Relaxed structures: In0.5625Ga0.4375P/Al0.3125Ga0.6875As0.625P0.375 on GaP0.8125Sb0.1875(110)

Each layer is strained to the substrate's lattice, and an alloy is one quasirandom cell.

Bulk In0.5625Ga0.4375P, strained in its (110) plane (7 Ga, 9 In and 16 P atoms), relaxed in r2SCAN+rVV10:
32
Lattice="7.8644 0 0 0 11.122 0 0 0 8.1604" pbc="T T T"
P 2.07 4.151 0.905
P 5.878 9.623 0.91
In 3.966 0.083 0.989
In 7.817 0.079 0.98
P 5.79 4.04 1.02
Ga 3.969 5.505 0.984
In 7.826 5.525 0.977
P 1.97 9.744 1.025
P 7.758 1.492 3.058
In 2.017 2.833 3.076
Ga 5.841 2.809 3.08
P 3.938 6.699 3.061
P 0.005 6.908 3.063
In 2.036 8.332 3.084
In 5.837 8.336 3.081
P 4.037 1.346 3.167
Ga 3.97 0.059 5.142
In 7.825 0.077 5.136
P 5.808 4.071 5.1
Ga 3.972 5.51 5.134
In 7.829 5.535 5.134
P 2.071 9.834 5.101
P 2.06 4.183 5.212
P 5.79 9.713 5.217
P 3.935 1.46 7.043
P 0.003 1.604 7.137
Ga 2.021 2.829 7.119
Ga 5.849 2.822 7.121
P 4.04 6.819 7.138
P 7.763 7.028 7.126
In 2.029 8.338 7.122
Ga 5.838 8.323 7.125

Bulk Al0.3125Ga0.6875As0.625P0.375, strained in its (110) plane (5 Al, 10 As, 11 Ga and 6 P atoms), relaxed in r2SCAN+rVV10:
32
Lattice="7.8644 0 0 0 11.122 0 0 0 7.8959" pbc="T T T"
P 1.981 4.146 0.987
As 5.885 4.146 0.984
Ga 0.049 5.524 0.989
Ga 3.884 5.54 0.989
P 1.982 9.756 0.989
P 5.881 9.755 0.987
Al 7.864 11.048 0.986
Ga 3.93 11.118 0.99
As 0.017 1.369 2.942
P 3.917 1.363 2.945
Al 2.015 2.772 2.912
As 0.016 6.978 2.948
As 3.917 6.975 2.947
Ga 5.89 8.381 2.909
Ga 5.851 2.722 2.959
Ga 1.975 8.429 2.959
Ga 3.884 0.044 4.933
As 1.979 4.141 4.936
As 5.887 4.145 4.938
Al 0.004 5.564 4.933
Ga 3.931 5.583 4.934
P 1.981 9.755 4.934
As 5.884 9.752 4.935
Ga 0.049 11.1 4.934
As 0.015 1.369 6.927
P 3.915 1.359 6.925
Al 5.849 2.715 6.908
As 0.015 6.976 6.921
As 3.918 6.974 6.923
Ga 1.975 8.429 6.912
Al 2.013 2.768 6.959
Ga 5.89 8.381 6.961

A superlattice of the two layers (10 Al, 20 As, 36 Ga, 18 In and 44 P atoms), relaxed in r2SCAN:
128
Lattice="7.8644 0 0 0 11.122 0 0 0 32.1126" pbc="T T T"
P 1.978 9.648 0.934
In 3.945 0.047 0.981
P 2.07 4.096 0.969
In 7.841 5.489 1.011
P 5.878 9.608 0.972
In 7.843 0.008 1.05
P 5.785 4.019 1.089
Ga 3.944 5.481 1.094
P 7.758 1.447 3.105
In 2.016 2.781 3.135
Ga 5.834 2.763 3.127
P 3.933 6.664 3.149
P 0.002 6.874 3.095
In 2.037 8.296 3.055
In 5.831 8.297 3.128
P 4.03 1.289 3.187
P 5.804 4.022 5.145
P 2.066 9.783 5.096
Ga 3.962 0.012 5.173
In 7.823 0.026 5.178
Ga 3.967 5.462 5.199
In 7.825 5.494 5.169
P 2.055 4.136 5.264
P 5.786 9.67 5.263
P 3.929 1.405 7.086
In 2.023 8.296 7.133
P 0 1.547 7.182
Ga 2.015 2.778 7.167
Ga 5.848 2.766 7.158
P 4.035 6.778 7.185
P 7.758 6.98 7.172
Ga 5.836 8.279 7.172
P 2.066 4.1 9.112
P 5.872 9.575 9.12
In 3.958 0.036 9.207
In 7.816 0.024 9.186
P 5.788 3.995 9.204
Ga 3.963 5.454 9.176
In 7.825 5.48 9.191
P 1.967 9.687 9.213
P 3.937 6.643 11.242
P 7.755 1.452 11.255
In 2.014 2.789 11.285
Ga 5.84 2.769 11.257
P 0.004 6.847 11.297
In 2.035 8.277 11.277
In 5.838 8.282 11.288
P 4.036 1.303 11.391
In 7.83 0.035 13.324
P 5.81 4.01 13.277
Ga 3.968 5.458 13.305
P 2.068 9.796 13.281
Ga 3.967 0.019 13.381
P 2.056 4.118 13.437
In 7.827 5.494 13.389
P 5.799 9.673 13.413
P 4.024 6.857 15.237
P 3.928 1.367 15.341
Ga 5.867 2.726 15.267
In 2.008 8.36 15.342
P 0.01 1.471 15.392
Ga 2.003 2.765 15.354
P 7.772 6.985 15.408
Ga 5.852 8.334 15.358
Al 7.847 0.015 17.247
P 1.978 4.198 17.246
As 5.888 4.165 17.247
Ga 3.903 5.566 17.201
P 5.881 9.784 17.244
Ga 3.948 0.046 17.31
Ga 0.031 5.565 17.267
P 1.978 9.864 17.376
As 0.013 1.418 19.228
P 3.923 1.423 19.243
Al 2.012 2.826 19.18
Ga 5.856 2.771 19.244
As 0.019 7.017 19.233
As 3.918 7.018 19.177
Ga 5.897 8.426 19.179
Ga 1.974 8.478 19.282
Ga 0.052 0.02 21.217
Ga 3.889 0.09 21.218
As 1.98 4.19 21.206
As 5.889 4.201 21.219
Al 0.007 5.613 21.214
Ga 3.931 5.635 21.188
P 1.988 9.798 21.248
As 5.886 9.794 21.209
As 0.016 1.42 23.204
P 3.919 1.412 23.2
Al 2.016 2.817 23.23
Al 5.851 2.769 23.195
As 0.018 7.021 23.198
As 3.921 7.011 23.2
Ga 5.89 8.422 23.237
Ga 1.981 8.47 23.215
Ga 3.935 0.048 25.152
P 1.982 4.19 25.158
As 5.892 4.186 25.182
Ga 0.052 5.57 25.156
Ga 3.89 5.581 25.177
P 1.986 9.808 25.172
P 5.883 9.803 25.154
Al 0.001 11.098 25.158
As 0.02 1.401 27.125
P 3.919 1.41 27.101
Al 2.014 2.811 27.081
As 0.019 7.032 27.1
As 3.921 7.024 27.143
Ga 5.893 8.431 27.078
Ga 1.98 8.479 27.137
Ga 5.856 2.762 27.168
Ga 0.049 0.013 29.125
Ga 3.891 0.084 29.071
As 1.979 4.199 29.087
As 5.89 4.202 29.146
Al 0.004 5.605 29.063
Ga 3.933 5.624 29.137
P 1.994 9.79 29.122
As 5.878 9.79 29.115
As 0.006 1.498 31.05
P 3.927 1.464 30.995
As 0.008 7.017 31.019
Al 2.03 2.828 31.105
Ga 1.993 8.409 31.066
Ga 5.877 8.37 31.107
Al 5.835 2.812 31.155
As 3.931 6.934 31.194
